Relaxed surfaces of Al3Pa (Pm-3m)

Miller indices refer to the conventional cell with roughly a = 4.3 Å. A slab's termination, or an adsorbate's site, needn't be the most stable one. Unless it was free, the lattice is the bulk crystal's, which may come from another functional.

A (111) slab (12 Al and 4 Pa atoms), relaxed in RPBE:
16
Lattice="6.1248 0 0 3.0624 5.3042 0 0 0 23.0013" pbc="T T F"
Al 1.403 0.81 7.784
Al 4.722 0.81 7.784
Al 3.062 3.685 7.784
Pa 6.125 3.536 7.917
Pa 3.062 1.768 10.162
Al 6.125 1.73 10.304
Al 4.56 4.439 10.304
Al 7.689 4.439 10.304
Al 3.062 0.038 12.697
Al 1.564 2.633 12.697
Al 4.56 2.633 12.697
Pa 0 0 12.839
Pa 6.125 3.536 15.085
Al 1.66 0.958 15.218
Al 4.465 0.958 15.218
Al 3.062 3.388 15.218

A (111) slab with O added as an adsorbate (12 Al, 1 O and 4 Pa atoms), relaxed in RPBE with the first 8 atoms held:
17
Lattice="6.1248 0 0 3.0624 5.3042 0 0 0 23.0013" pbc="T T F"
Al 1.403 0.81 6.534
Al 4.722 0.81 6.534
Al 3.062 3.685 6.534
Pa 6.125 3.536 6.667
Pa 3.062 1.768 8.912
Al 6.125 1.73 9.054
Al 4.56 4.439 9.054
Al 7.689 4.439 9.054
Al 3.063 0.058 11.424
Al 1.557 2.638 11.455
Al 4.568 2.637 11.457
Pa 0.001 0.002 11.631
Al 3.065 3.409 13.933
Pa 6.127 3.657 13.9
Al 1.556 1.05 14.055
Al 4.574 1.049 14.058
O 3.064 0.219 14.955

A (111) slab with O added as an adsorbate (12 Al, 1 O and 4 Pa atoms), relaxed in RPBE with the first 8 atoms held:
17
Lattice="6.1248 0 0 3.0624 5.3042 0 0 0 23.0013" pbc="T T F"
Al 1.403 0.81 6.534
Al 4.722 0.81 6.534
Al 3.062 3.685 6.534
Pa 6.125 3.536 6.667
Pa 3.062 1.768 8.912
Al 6.125 1.73 9.054
Al 4.56 4.439 9.054
Al 7.689 4.439 9.054
Al 4.6 2.689 11.444
Al 6.125 5.248 11.448
Al 1.63 2.606 11.5
Pa 6.113 0.042 11.566
Al 4.276 0.88 13.842
Al 3.237 3.455 13.861
Pa 6.229 3.297 14.04
Al 1.599 0.633 14.184
O 7.088 1.972 15.291
